Relaxed surfaces of Sr2Zn2Cu (Cmcm)

Miller indices refer to the conventional cell with roughly a = 4.3 Å, b = 26.9 Å, c = 4.5 Å. A slab's termination, or an adsorbate's site, needn't be the most stable one. Unless it was free, the lattice is the bulk crystal's, which may come from another functional.

A (010) slab (2 Cu, 4 Sr and 4 Zn atoms), relaxed in RPBE:
10
Lattice="4.5136 0 0 0 4.5415 0 0 0 26.627" pbc="T T F"
Sr 0 1.135 7.736
Zn 2.257 3.406 8.862
Cu 2.257 1.135 10.044
Sr 0 3.406 11.363
Zn 2.257 1.135 12.618
Zn 2.257 3.406 14.009
Sr 0 1.135 15.264
Cu 2.257 3.406 16.583
Zn 2.257 1.135 17.765
Sr 0 3.406 18.891

A (010) slab with H added as an adsorbate (4 Cu, 1 H, 8 Sr and 8 Zn atoms), relaxed in RPBE with the first 14 atoms held:
21
Lattice="4.5136 4.5415 0 -4.5136 4.5415 0 0 0 26.627" pbc="T T F"
Sr 0 1.135 6.486
Sr 0 5.677 6.486
Zn -2.257 3.406 7.612
Zn 2.257 3.406 7.612
Cu -2.257 5.677 8.794
Cu 2.257 5.677 8.794
Sr 0 3.406 10.113
Sr 0 7.948 10.113
Zn -2.257 5.677 11.368
Zn 2.257 5.677 11.368
Zn -2.257 3.406 12.759
Zn 2.257 3.406 12.759
Sr 0 1.135 14.014
Sr 0 5.677 14.014
Cu -2.324 3.418 15.331
Cu 2.189 3.393 15.331
Zn 2.252 5.676 16.478
Zn -2.359 5.676 16.594
Sr -0.145 3.509 17.636
Sr -0.144 7.843 17.636
H -1.378 5.676 18.17

A (010) slab with H added as an adsorbate (4 Cu, 1 H, 8 Sr and 8 Zn atoms), relaxed in RPBE with the first 14 atoms held:
21
Lattice="4.5136 4.5415 0 -4.5136 4.5415 0 0 0 26.627" pbc="T T F"
Sr 0 1.135 6.486
Sr 0 5.677 6.486
Zn -2.257 3.406 7.612
Zn 2.257 3.406 7.612
Cu -2.257 5.677 8.794
Cu 2.257 5.677 8.794
Sr 0 3.406 10.113
Sr 0 7.948 10.113
Zn -2.257 5.677 11.368
Zn 2.257 5.677 11.368
Zn -2.257 3.406 12.759
Zn 2.257 3.406 12.759
Sr 0 1.135 14.014
Sr 0 5.677 14.014
Cu -2.257 3.406 15.353
Cu 2.257 3.406 15.353
Zn -2.111 5.677 16.471
Zn 2.111 5.677 16.471
Sr 0 3.165 17.736
Sr 0 8.189 17.736
H 0 1.135 19.04

A (010) slab with H added as an adsorbate (4 Cu, 1 H, 8 Sr and 8 Zn atoms), relaxed in RPBE with the first 14 atoms held:
21
Lattice="4.5136 4.5415 0 -4.5136 4.5415 0 0 0 26.627" pbc="T T F"
Sr 0 1.135 6.486
Sr 0 5.677 6.486
Zn -2.257 3.406 7.612
Zn 2.257 3.406 7.612
Cu -2.257 5.677 8.794
Cu 2.257 5.677 8.794
Sr 0 3.406 10.113
Sr 0 7.948 10.113
Zn -2.257 5.677 11.368
Zn 2.257 5.677 11.368
Zn -2.257 3.406 12.759
Zn 2.257 3.406 12.759
Sr 0 1.135 14.014
Sr 0 5.677 14.014
Cu -2.257 3.429 15.329
Cu 2.257 3.383 15.329
Zn 2.257 5.677 16.472
Zn -2.257 5.677 16.585
Sr 0 3.406 17.641
Sr 0 7.948 17.641
H -2.257 5.677 18.347
